Relaxed structures from a DFT study of interstitial C near the interface of SiO2 on the polar faces of 4H-SiC

They can include metastable forms and reference structures, such as a clean host or a free molecule. Learned potentials proposed many of the starting structures, and made any amorphous part.

A periodic cell (C92H8O63Si120, charge -1, net moment 1 μB), relaxed in r2SCAN:
283
Lattice="11.0972 0 0 -0.4268 11.089 0 -0.8096 0.6209 25.9901" pbc="T T T"
C 4.046 4.65 0.61
C 4.904 1.649 0.652
C 9.965 3.098 0.732
C 6.116 6.883 0.718
C 3.126 7.647 0.656
C 8.24 9.051 0.699
C 10.808 0.155 0.75
C 7.912 1.056 0.763
C 1.858 2.42 0.756
C 6.997 3.916 0.807
C 1.009 5.385 0.83
C 9.171 6.076 0.842
C 0.145 8.319 0.819
C 5.266 9.83 0.788
C 2.272 10.589 0.755
Si 2.676 5.867 1.221
Si 3.595 2.919 1.262
Si 0.595 3.706 1.29
Si 5.709 5.152 1.342
Si 7.834 7.334 1.346
Si 4.831 8.101 1.345
Si 6.995 10.339 1.279
Si 1.421 0.706 1.371
Si 6.558 2.199 1.367
Si 8.712 4.341 1.399
Si -0.186 6.566 1.42
Si 1.852 8.841 1.351
Si 9.955 9.528 1.367
Si 3.995 11.061 1.356
Si 9.604 1.416 1.473
C 3.595 2.913 3.183
C 0.59 3.628 3.236
C 5.718 5.136 3.234
C 2.768 5.879 3.191
C 7.854 7.341 3.236
C 4.857 8.094 3.232
C 1.879 8.829 3.242
C 7.007 10.331 3.197
C 4.006 11.054 3.242
C 1.44 0.692 3.256
C 9.576 1.419 3.317
C 6.565 2.173 3.252
C 8.716 4.375 3.274
C -0.253 6.611 3.307
C 9.972 9.551 3.255
Si 2.309 4.155 3.812
Si 6.571 8.589 3.835
Si 6.143 0.448 3.858
Si 3.156 1.197 3.854
Si 0.188 1.933 3.9
Si 8.278 2.656 3.888
Si 5.285 3.409 3.854
Si 10.436 4.871 3.876
Si 7.427 5.615 3.862
Si 4.436 6.364 3.856
Si 1.475 7.086 3.855
Si 9.565 7.826 3.883
Si 3.581 9.324 3.865
Si 0.593 10.05 3.872
Si 8.705 10.78 3.884
C 2.325 4.138 5.738
C 6.576 8.581 5.74
C 6.151 0.431 5.756
C 3.165 1.185 5.762
C 0.183 1.912 5.789
C 8.28 2.646 5.773
C 5.296 3.397 5.757
C 10.429 4.865 5.77
C 7.433 5.612 5.757
C 4.451 6.362 5.758
C 1.478 7.092 5.759
C 9.565 7.83 5.776
C 3.591 9.318 5.765
C 0.603 10.046 5.773
C 8.707 10.775 5.773
Si 1.461 0.683 6.394
Si 9.565 1.411 6.378
Si 6.571 2.152 6.374
Si 3.593 2.907 6.381
Si 0.624 3.643 6.372
Si 8.719 4.376 6.368
Si 5.721 5.127 6.367
Si 2.749 5.859 6.377
Si -0.233 6.595 6.362
Si 7.852 7.344 6.362
Si 4.873 8.083 6.375
Si 1.89 8.812 6.384
Si 9.993 9.549 6.391
Si 7.001 10.293 6.388
Si 4.019 11.039 6.385
C -0.224 6.592 8.247
C 7.852 7.342 8.243
C 1.468 0.68 8.291
C 9.567 1.401 8.257
C 6.573 2.135 8.262
C 3.603 2.894 8.286
C 0.633 3.637 8.258
C 8.722 4.365 8.253
C 5.721 5.119 8.253
C 2.75 5.851 8.282
C 4.879 8.077 8.272
C 1.896 8.809 8.28
C 10.001 9.547 8.282
C 7.006 10.29 8.286
C 4.024 11.03 8.287
Si 10.031 3.114 8.847
Si 6.986 3.865 8.838
Si 9.153 6.121 8.825
Si 7.867 0.926 8.911
Si 4.875 1.66 8.931
Si 1.899 2.41 8.917
Si 4.026 4.617 8.912
Si 1.043 5.355 8.903
Si 6.156 6.84 8.888
Si 3.179 7.576 8.909
Si 0.188 8.31 8.895
Si 8.289 9.054 8.898
Si 5.301 9.794 8.918
Si 2.321 10.532 8.909
Si -0.674 11.276 8.904
C 10.046 3.095 10.712
C 6.981 3.848 10.692
C 9.157 6.119 10.677
C 7.875 0.923 10.827
C 1.902 2.411 10.826
C 4.035 4.611 10.821
C 1.048 5.344 10.817
C 6.161 6.831 10.788
C 3.189 7.573 10.817
C 0.189 8.298 10.79
C 8.293 9.045 10.795
C 5.307 9.787 10.825
C 2.321 10.527 10.801
C -0.673 11.277 10.801
C 4.878 1.651 10.862
Si 8.728 4.354 11.103
Si 1.468 0.677 11.406
Si 6.602 2.163 11.449
Si 0.599 3.622 11.449
Si 5.767 5.092 11.387
Si 2.763 5.848 11.442
Si -0.261 6.561 11.391
Si 7.879 7.299 11.385
Si 1.894 8.801 11.413
Si 10.009 9.544 11.394
Si 7.021 10.277 11.433
Si 9.583 1.426 11.454
Si 3.599 2.899 11.484
Si 4.898 8.062 11.458
Si 4.018 10.999 11.47
C 8.738 4.331 12.829
C 1.476 0.672 13.266
C 5.816 5.072 13.272
C 2.788 5.858 13.345
C -0.283 6.527 13.294
C 7.902 7.263 13.283
C 1.881 8.791 13.29
C 10.017 9.552 13.267
C 7.029 10.267 13.32
C 9.583 1.445 13.443
C 6.619 2.167 13.389
C 3.585 2.91 13.439
C 0.565 3.619 13.405
C 4.921 8.05 13.404
C 4.019 10.975 13.392
Si 7.637 5.432 13.801
Si 9.599 7.806 13.841
Si 6.175 0.407 13.943
Si 8.355 2.873 13.89
Si 10.196 4.787 13.852
Si 4.558 6.294 13.919
Si 1.422 7.065 13.887
Si 0.62 10.036 13.879
Si 8.731 10.766 13.938
Si 3.166 1.141 13.952
Si 0.227 1.868 13.996
Si 5.341 3.402 13.955
Si 2.26 4.185 13.999
Si 6.665 8.517 13.96
Si 3.56 9.211 14.027
C 8.719 4.405 15.154
H 1.26 7.136 15.334
O 9.548 7.925 15.474
O 0.681 10.197 15.526
O 2.969 1.024 15.588
O 5.471 3.602 15.592
O 2.055 4.462 15.611
O 4.809 6.162 15.553
O 6.993 8.537 15.595
O 3.341 8.938 15.649
O 8.735 10.492 15.574
O 5.664 11.424 15.557
O 0.435 1.645 15.662
Si 8.491 8.975 16.131
Si 1.545 0.529 16.209
H 8.701 4.445 16.239
Si 5.198 4.904 16.514
Si 2.409 5.131 17.039
Si 6.307 0.651 17.104
H 10.429 1.58 17.128
O 2.431 6.743 17.074
Si 3.094 8.229 17.102
O 7.515 1.717 17.227
O 3.892 4.621 17.428
O 6.341 5.207 17.612
O 4.978 1.348 17.703
O 8.768 8.878 17.697
O 4.557 8.149 17.778
O 6.182 10.321 17.841
O 1.226 11.466 17.805
O 10.022 1.347 17.975
O 2.098 9.074 18.055
O 1.435 4.492 18.163
Si 8.636 2.059 18.341
O 8.84 3.675 18.438
Si 5.619 9.011 18.628
O 8.985 6.377 18.67
Si 8.417 7.882 18.917
Si 1.473 10.291 18.921
O 2.997 2.451 18.972
O 6.803 7.984 19.044
Si 4.579 2.136 19.055
Si 5.973 4.967 19.215
O 5.443 3.448 19.351
Si 1.894 3.534 19.407
Si 8.807 4.952 19.441
O 0.041 9.997 19.595
O 8.079 1.427 19.726
H 5.021 5.949 19.692
O 4.886 9.552 19.948
O 0.581 2.809 20
O 7.331 5.042 20.098
O 9.11 8.449 20.243
O 2.498 10.614 20.152
O 4.926 1.142 20.266
O 9.927 4.719 20.585
Si 4.051 10.733 20.653
C 2.815 4.462 20.789
Si 10.071 9.639 20.754
O 3.097 5.59 20.982
Si 8.613 1.097 21.217
Si -0.396 3.402 21.159
O 9.125 10.867 21.198
O 9.596 2.329 21.611
O -0.203 9.061 22.018
O 0.651 6.454 22.118
O 7.31 0.931 22.176
O 4.504 10.648 22.201
O 0.648 3.828 22.322
Si -0.064 7.708 22.866
Si 0.859 5.205 23.148
Si 5.58 11.534 23.055
O 9.531 7.13 23.213
O 5.161 1.593 23.776
O 2.263 5.428 23.88
O 8.348 4.495 24.056
O 0.943 7.973 24.127
O -0.34 5.171 24.233
Si 9.285 5.866 24.245
O 9.601 2.098 24.284
O 4.085 3.736 24.261
O 4.938 6.031 24.329
O 3.825 8.219 24.289
O 6.597 8.261 24.305
O 2.259 10.118 24.318
O 8.655 10.424 24.328
O 6.117 10.675 24.296
O -0.069 11.371 24.313
O 2.602 1.598 24.366
Si 4.05 2.228 24.752
Si 3.598 5.17 24.752
Si 5.216 7.546 24.843
Si 2.316 8.571 24.799
Si 7.27 9.691 24.84
Si 9.979 0.621 24.876
Si 1.432 11.358 24.902
Si 8.612 3.181 25.018
O 7.311 2.158 25.347
O 8.568 6.73 25.402
H 1.005 3.027 25.649
H 6.204 4.539 25.702
H -0.675 8.88 25.716
H 4.419 10.453 25.685

A periodic cell (C92H8O63Si120, charge -1, net moment 1 μB), relaxed in r2SCAN:
283
Lattice="11.0972 0 0 -0.4268 11.089 0 -0.8096 0.6209 25.9901" pbc="T T T"
C 4.053 4.646 0.605
C 4.912 1.643 0.658
C 9.973 3.095 0.734
C 6.125 6.879 0.72
C 3.134 7.644 0.655
C 8.249 9.047 0.703
C 10.816 0.151 0.753
C 7.92 1.053 0.764
C 1.865 2.416 0.759
C 7.005 3.913 0.809
C 1.016 5.382 0.838
C 9.181 6.073 0.842
C 0.153 8.316 0.82
C 5.272 9.827 0.792
C 2.28 10.586 0.758
Si 2.684 5.864 1.222
Si 3.601 2.915 1.263
Si 0.602 3.702 1.294
Si 5.716 5.149 1.342
Si 7.842 7.33 1.348
Si 4.838 8.097 1.346
Si 7.002 10.336 1.28
Si 1.428 0.702 1.374
Si 6.566 2.195 1.37
Si 8.72 4.338 1.4
Si -0.179 6.563 1.424
Si 1.86 8.838 1.352
Si 9.962 9.525 1.37
Si 4.001 11.057 1.361
Si 9.611 1.412 1.475
C 3.602 2.911 3.185
C 0.596 3.625 3.239
C 5.723 5.133 3.235
C 2.775 5.877 3.192
C 7.86 7.338 3.238
C 4.863 8.091 3.234
C 1.885 8.826 3.244
C 7.014 10.329 3.199
C 4.012 11.051 3.246
C 1.446 0.689 3.259
C 9.582 1.416 3.319
C 6.572 2.17 3.255
C 8.722 4.373 3.275
C -0.247 6.608 3.31
C 9.978 9.549 3.258
Si 2.315 4.153 3.814
Si 6.577 8.586 3.837
Si 6.15 0.445 3.861
Si 3.162 1.195 3.857
Si 0.194 1.931 3.903
Si 8.284 2.654 3.89
Si 5.29 3.407 3.856
Si 10.442 4.869 3.879
Si 7.433 5.612 3.863
Si 4.442 6.362 3.858
Si 1.481 7.083 3.857
Si 9.571 7.824 3.886
Si 3.587 9.321 3.868
Si 0.599 10.047 3.874
Si 8.711 10.777 3.887
C 2.329 4.137 5.74
C 6.58 8.58 5.743
C 6.156 0.43 5.759
C 3.17 1.183 5.765
C 0.187 1.91 5.792
C 8.285 2.645 5.776
C 5.301 3.395 5.759
C 10.434 4.863 5.773
C 7.438 5.611 5.759
C 4.455 6.361 5.76
C 1.483 7.09 5.761
C 9.569 7.828 5.779
C 3.596 9.316 5.768
C 0.607 10.044 5.776
C 8.711 10.774 5.776
Si 1.466 0.682 6.397
Si 9.569 1.41 6.381
Si 6.575 2.15 6.377
Si 3.598 2.906 6.384
Si 0.628 3.641 6.374
Si 8.723 4.374 6.371
Si 5.726 5.125 6.37
Si 2.754 5.857 6.379
Si -0.228 6.593 6.365
Si 7.856 7.343 6.365
Si 4.878 8.082 6.377
Si 1.894 8.811 6.387
Si 9.997 9.548 6.394
Si 7.005 10.292 6.391
Si 4.023 11.037 6.388
C -0.222 6.591 8.25
C 7.855 7.341 8.246
C 1.47 0.679 8.293
C 9.57 1.4 8.26
C 6.576 2.135 8.265
C 3.606 2.893 8.289
C 0.636 3.636 8.261
C 8.725 4.365 8.255
C 5.724 5.119 8.255
C 2.753 5.85 8.284
C 4.882 8.076 8.275
C 1.899 8.808 8.282
C 10.004 9.547 8.285
C 7.009 10.289 8.29
C 4.028 11.03 8.29
Si 10.033 3.114 8.85
Si 6.988 3.864 8.841
Si 9.156 6.121 8.827
Si 7.869 0.926 8.915
Si 4.878 1.659 8.934
Si 1.902 2.409 8.919
Si 4.029 4.616 8.914
Si 1.046 5.354 8.905
Si 6.158 6.839 8.891
Si 3.182 7.576 8.911
Si 0.19 8.31 8.898
Si 8.291 9.054 8.902
Si 5.304 9.793 8.921
Si 2.324 10.532 8.912
Si -0.671 11.275 8.907
C 10.046 3.095 10.715
C 6.982 3.849 10.696
C 9.158 6.119 10.679
C 7.876 0.924 10.832
C 1.905 2.411 10.828
C 4.037 4.612 10.823
C 1.049 5.345 10.818
C 6.163 6.831 10.792
C 3.191 7.574 10.818
C 0.19 8.299 10.793
C 8.294 9.046 10.8
C 5.309 9.787 10.829
C 2.323 10.528 10.804
C -0.672 11.277 10.804
C 4.88 1.651 10.865
Si 8.729 4.354 11.107
Si 1.469 0.678 11.409
Si 0.6 3.622 11.448
Si 5.769 5.093 11.393
Si 2.764 5.85 11.442
Si -0.26 6.561 11.392
Si 7.88 7.299 11.389
Si 1.895 8.802 11.416
Si 10.011 9.544 11.398
Si 7.021 10.278 11.44
Si 9.584 1.426 11.457
Si 6.603 2.163 11.454
Si 3.602 2.899 11.486
Si 4.899 8.062 11.462
Si 4.019 10.999 11.473
C 8.738 4.331 12.834
C 1.476 0.674 13.269
C 5.816 5.073 13.278
C 2.789 5.861 13.343
C -0.285 6.527 13.293
C 7.902 7.265 13.286
C 1.88 8.793 13.293
C 10.017 9.554 13.272
C 7.026 10.269 13.329
C 9.583 1.445 13.447
C 6.618 2.168 13.397
C 3.587 2.912 13.441
C 0.565 3.619 13.402
C 4.92 8.05 13.408
C 4.018 10.976 13.395
Si 7.638 5.433 13.806
Si 9.599 7.806 13.845
Si 8.356 2.873 13.894
Si 10.198 4.788 13.853
Si 4.556 6.294 13.925
Si 1.421 7.067 13.885
Si 0.62 10.039 13.884
Si 8.73 10.766 13.944
Si 6.171 0.41 13.952
Si 3.166 1.144 13.954
Si 0.227 1.87 13.998
Si 5.343 3.405 13.964
Si 2.261 4.186 13.99
Si 6.663 8.517 13.963
Si 3.559 9.212 14.031
C 8.722 4.405 15.159
H 1.249 7.141 15.329
O 9.546 7.925 15.478
O 0.68 10.204 15.533
O 2.967 1.03 15.59
O 5.475 3.608 15.604
O 2.055 4.464 15.596
O 4.799 6.158 15.56
O 6.989 8.536 15.599
O 8.732 10.491 15.58
O 5.638 11.438 15.567
O 0.434 1.651 15.664
O 3.341 8.941 15.653
Si 8.487 8.973 16.136
Si 1.545 0.536 16.215
H 8.706 4.447 16.244
Si 5.183 4.906 16.529
Si 2.397 5.136 17.024
O 2.413 6.744 17.038
Si 6.267 0.652 17.119
H 10.404 1.613 17.11
Si 3.083 8.224 17.103
O 7.474 1.719 17.25
O 3.87 4.606 17.43
O 6.304 5.228 17.647
O 4.932 1.341 17.73
O 8.757 8.87 17.701
O 4.544 8.134 17.782
O 6.148 10.317 17.843
O 1.235 11.485 17.814
O 10.003 1.373 17.959
O 2.087 9.081 18.043
O 1.395 4.453 18.1
Si 8.608 2.051 18.354
O 8.791 3.667 18.486
Si 5.6 9.001 18.632
O 8.968 6.366 18.684
Si 8.404 7.875 18.922
Si 1.469 10.292 18.919
O 6.789 7.979 19.049
Si 4.575 2.133 19.094
O 3.001 2.5 19.097
Si 5.945 4.961 19.247
O 5.478 3.421 19.361
Si 1.848 3.567 19.372
Si 8.775 4.954 19.475
O 0.031 10.001 19.584
O 8.077 1.373 19.726
H 4.941 5.886 19.762
O 0.565 2.853 20.01
O 4.875 9.54 19.956
O 7.3 5.075 20.131
O 9.105 8.442 20.245
O 2.49 10.61 20.155
O 4.923 1.128 20.294
C 2.789 5.894 20.286
O 2.523 4.659 20.497
O 9.894 4.72 20.623
Si 4.041 10.714 20.666
Si 10.079 9.622 20.753
Si 8.609 1.063 21.221
Si -0.424 3.4 21.184
O 9.138 10.846 21.223
O 9.576 2.31 21.602
O -0.173 9.029 21.995
O 0.669 6.414 22.107
O 7.305 0.898 22.178
O 4.495 10.622 22.215
O 0.61 3.78 22.365
Si -0.034 7.681 22.851
Si 0.874 5.17 23.147
Si 5.577 11.508 23.06
O 9.558 7.118 23.209
O 5.164 1.571 23.78
O 2.297 5.388 23.842
O 8.376 4.492 24.055
O 0.976 7.951 24.108
O 9.609 2.092 24.285
O 4.125 3.726 24.271
O -0.308 5.181 24.253
Si 9.312 5.863 24.251
O 4.95 6.028 24.327
O 3.843 8.222 24.292
O 6.615 8.25 24.309
O 2.264 10.115 24.32
O 8.662 10.42 24.331
O 6.12 10.659 24.305
O -0.061 11.366 24.315
O 2.609 1.598 24.371
Si 3.617 5.158 24.746
Si 4.063 2.217 24.76
Si 5.23 7.542 24.845
Si 2.331 8.567 24.796
Si 7.281 9.682 24.845
Si 9.987 0.616 24.879
Si 1.44 11.356 24.905
Si 8.624 3.178 25.02
O 7.318 2.157 25.348
O 8.585 6.727 25.402
H 1.01 3.024 25.652
H 6.212 4.534 25.704
H -0.669 8.875 25.717
H 4.425 10.45 25.689

A periodic cell (C92H8O63Si120, charge -2), relaxed in r2SCAN:
283
Lattice="11.0972 0 0 -0.4268 11.089 0 -0.8096 0.6209 25.9901" pbc="T T T"
C 4.085 4.644 0.527
C 3.184 7.646 0.625
C 10.862 0.138 0.745
C 7.973 1.062 0.723
C 4.947 1.642 0.663
C 1.904 2.41 0.748
C 10.035 3.079 0.73
C 6.173 6.874 0.698
C 8.298 9.041 0.684
C 7.051 3.909 0.781
C 1.056 5.367 0.794
C 9.259 6.055 0.771
C 0.203 8.308 0.809
C 5.319 9.829 0.787
C 2.325 10.586 0.762
Si 3.638 2.922 1.231
Si 2.728 5.857 1.164
Si 6.612 2.194 1.342
Si 0.647 3.696 1.278
Si 5.749 5.141 1.292
Si 7.904 7.312 1.3
Si 4.887 8.093 1.323
Si 1.91 8.834 1.334
Si 7.053 10.337 1.25
Si 1.469 0.699 1.364
Si 8.775 4.333 1.354
Si -0.131 6.552 1.397
Si 10.009 9.515 1.356
Si 4.045 11.056 1.36
Si 9.658 1.404 1.454
C 6.613 2.167 3.236
C 3.638 2.914 3.167
C 0.636 3.625 3.231
C 8.762 4.371 3.246
C 5.756 5.128 3.202
C 2.811 5.873 3.164
C 7.907 7.327 3.207
C 4.904 8.087 3.218
C 1.927 8.822 3.233
C 10.019 9.543 3.248
C 7.057 10.327 3.181
C 4.052 11.049 3.244
C 1.484 0.688 3.254
C 9.621 1.411 3.305
C -0.203 6.602 3.292
Si 6.191 0.443 3.846
Si 3.2 1.197 3.844
Si 5.328 3.405 3.833
Si 2.353 4.154 3.798
Si 7.469 5.606 3.833
Si 4.478 6.356 3.832
Si 1.522 7.078 3.839
Si 6.621 8.58 3.81
Si 0.23 1.93 3.891
Si 8.323 2.653 3.868
Si 10.479 4.866 3.861
Si 9.611 7.816 3.867
Si 3.627 9.317 3.856
Si 0.639 10.043 3.863
Si 8.751 10.774 3.873
C 6.189 0.429 5.75
C 5.332 3.394 5.745
C 2.361 4.137 5.732
C 7.467 5.608 5.74
C 4.486 6.358 5.745
C 6.614 8.577 5.726
C 3.201 1.184 5.758
C 0.218 1.91 5.785
C 8.317 2.645 5.762
C 10.463 4.862 5.762
C 1.515 7.088 5.751
C 9.601 7.825 5.766
C 3.629 9.314 5.761
C 0.64 10.042 5.77
C 8.744 10.772 5.768
Si 1.496 0.682 6.389
Si 9.599 1.41 6.372
Si 6.606 2.151 6.366
Si 3.628 2.907 6.375
Si 0.658 3.642 6.366
Si 8.752 4.374 6.359
Si 5.755 5.124 6.356
Si 2.785 5.856 6.371
Si -0.197 6.591 6.356
Si 7.887 7.34 6.351
Si 4.909 8.079 6.365
Si 1.926 8.808 6.38
Si 10.027 9.545 6.385
Si 7.037 10.289 6.38
Si 4.055 11.038 6.38
C 8.748 4.366 8.249
C 5.747 5.119 8.249
C -0.197 6.591 8.246
C 7.879 7.341 8.238
C 1.494 0.681 8.29
C 9.593 1.402 8.256
C 6.599 2.136 8.259
C 3.63 2.896 8.286
C 0.66 3.638 8.258
C 2.777 5.851 8.282
C 4.905 8.076 8.269
C 1.923 8.808 8.28
C 10.027 9.547 8.28
C 7.032 10.29 8.283
C 4.051 11.031 8.287
Si 10.056 3.116 8.849
Si 7.011 3.866 8.838
Si 9.179 6.122 8.824
Si 7.891 0.927 8.911
Si 4.899 1.662 8.935
Si 1.925 2.412 8.92
Si 4.05 4.618 8.916
Si 1.069 5.356 8.906
Si 6.181 6.84 8.887
Si 3.205 7.575 8.914
Si 0.213 8.31 8.896
Si 8.312 9.055 8.898
Si 5.326 9.794 8.918
Si 2.345 10.533 8.91
Si -0.649 11.276 8.903
C 10.064 3.1 10.718
C 6.998 3.852 10.695
C 9.175 6.123 10.679
C 7.89 0.927 10.831
C 1.92 2.416 10.834
C 4.051 4.615 10.831
C 1.065 5.348 10.825
C 6.179 6.834 10.789
C 3.205 7.572 10.827
C 0.205 8.301 10.793
C 8.307 9.051 10.8
C 5.322 9.79 10.828
C 2.336 10.53 10.803
C -0.657 11.28 10.802
C 4.892 1.657 10.871
Si 8.745 4.358 11.111
Si 1.483 0.682 11.412
Si 5.784 5.096 11.396
Si -0.244 6.566 11.4
Si 7.894 7.303 11.39
Si 1.908 8.804 11.422
Si 10.024 9.549 11.4
Si 7.032 10.284 11.447
Si 9.598 1.429 11.46
Si 6.617 2.167 11.459
Si 3.612 2.907 11.506
Si 0.617 3.627 11.463
Si 2.777 5.848 11.466
Si 4.914 8.064 11.467
Si 4.03 11.002 11.476
C 8.748 4.337 12.837
C 1.482 0.681 13.27
C 5.825 5.08 13.28
C -0.275 6.534 13.304
C 7.911 7.271 13.288
C 1.886 8.798 13.299
C 10.024 9.56 13.272
C 7.027 10.279 13.341
C 9.591 1.45 13.448
C 6.627 2.173 13.4
C 0.574 3.628 13.423
C 2.792 5.859 13.38
C 4.929 8.053 13.412
C 4.02 10.978 13.391
C 3.59 2.923 13.473
Si 7.645 5.439 13.809
Si 8.363 2.879 13.9
Si 10.204 4.795 13.864
Si 4.566 6.298 13.942
Si 1.429 7.076 13.91
Si 9.606 7.815 13.851
Si 0.626 10.048 13.891
Si 6.162 0.42 13.971
Si 3.17 1.147 13.965
Si 0.233 1.876 14.009
Si 5.354 3.412 13.976
Si 6.671 8.523 13.972
Si 3.565 9.213 14.04
Si 8.736 10.772 13.951
Si 2.251 4.198 14.076
C 8.727 4.412 15.163
H 1.259 7.155 15.356
O 9.55 7.934 15.482
O 0.676 10.217 15.535
O 5.976 0.386 15.579
O 2.966 1.024 15.596
O 5.513 3.622 15.606
O 4.819 6.162 15.569
O 6.996 8.543 15.604
O 8.738 10.494 15.583
O 0.438 1.665 15.668
O 1.988 4.473 15.692
O 3.345 8.925 15.655
Si 1.539 0.548 16.23
H 8.707 4.455 16.249
Si 8.493 8.981 16.151
Si 5.186 4.906 16.545
Si 6.17 0.712 17.139
O 2.462 6.73 17.085
Si 3.084 8.226 17.121
H 10.401 1.723 17.239
O 7.373 1.792 17.2
Si 2.389 5.112 17.156
O 3.881 4.549 17.416
O 6.272 5.261 17.681
O 8.763 8.875 17.713
O 4.841 1.372 17.798
O 4.545 8.169 17.803
O 6.104 10.37 17.834
O 1.224 11.503 17.824
O 9.871 1.371 17.964
O 2.068 9.1 18.021
Si 8.486 2.086 18.341
O 1.512 4.588 18.389
O 8.691 3.691 18.516
Si 5.597 9.052 18.644
O 8.92 6.367 18.689
Si 8.41 7.888 18.948
Si 1.436 10.292 18.922
O 6.796 8.05 19.073
Si 4.496 2.18 19.18
O 2.96 2.618 19.287
Si 5.877 4.975 19.277
O 5.496 3.414 19.386
Si 8.702 4.977 19.516
O -0.01 10.04 19.568
O 7.879 1.364 19.656
Si 1.811 3.684 19.755
H 4.823 5.86 19.762
O 0.413 2.852 19.985
O 4.865 9.575 19.968
O 7.223 5.151 20.161
O 2.456 10.59 20.16
O 9.154 8.409 20.263
O 4.865 1.142 20.355
O 1.065 6.955 20.465
O 9.79 4.718 20.677
Si 10.041 9.671 20.749
Si 3.993 10.721 20.684
Si 8.445 1.035 21.135
O 2.198 4.466 21.096
O 8.985 10.843 21.073
Si -0.573 3.328 21.191
O 9.35 2.293 21.546
C 0.805 6.664 21.625
O 7.187 0.824 22.129
O -0.266 9.294 22.098
O 4.407 10.571 22.241
O 0.343 3.595 22.47
Si 1.22 5.019 22.541
Si -0.023 7.847 22.811
Si 5.521 11.43 23.067
O 9.581 7.257 23.175
O 2.48 5.37 23.565
O 5.157 1.485 23.841
O 0.023 5.473 23.882
O 8.661 4.51 24.034
O 1.079 8.046 24.021
Si 9.608 5.912 24.167
O 9.697 2.063 24.275
O 4.245 3.708 24.281
O 5.034 6.022 24.293
O 3.921 8.226 24.27
O 6.704 8.207 24.308
O 8.698 10.419 24.31
O 6.137 10.589 24.283
O -0.004 11.303 24.331
O 2.604 1.65 24.393
O 2.401 10.174 24.353
Si 3.664 5.156 24.618
Si 4.082 2.214 24.773
Si 5.299 7.527 24.819
Si 2.412 8.601 24.76
Si 7.336 9.658 24.82
Si 1.494 11.369 24.91
Si 9.617 11.68 24.865
Si 8.747 3.189 24.988
O 7.404 2.18 25.312
O 8.764 6.714 25.353
H 1.037 3.034 25.641
H 6.255 4.518 25.676
H -0.619 8.867 25.705
H 4.462 10.458 25.686
